Relaxed crystal structures

LiCdBO3 (P-1), relaxed in PBE:
{"group": "P-1", "cell": {"a": 5.249, "b": 5.284, "c": 6.273, "alpha": 89.75, "beta": 68.13, "gamma": 61.04}, "sites": [["Li", "2i", 0.0697, 0.3623, 0.1628], ["Cd", "2i", 0.3427, 0.7404, 0.2714], ["B", "2i", 0.3011, 0.9344, 0.7681], ["O", "2i", 0.1242, 0.8631, 0.6856], ["O", "2i", 0.2267, 0.2243, 0.8073], ["O", "2i", 0.4561, 0.2869, 0.1834]]}

Li4As2O7 (C2), relaxed in PBE:
{"group": "C2", "cell": {"a": 5.403, "b": 9.391, "c": 7.335, "beta": 110.66}, "sites": [["Li", "4c", 0.1042, 0, 0.3504], ["Li", "4c", 0.1051, 0.322, 0.3502], ["As", "4c", 0.0568, 0.6569, 0.2473], ["O", "2a", 0, 0.618, 0], ["O", "4c", 0.234, 0.8089, 0.3223], ["O", "4c", 0.2395, 0.512, 0.3532], ["O", "4c", 0.241, 0.663, 0.7286]]}
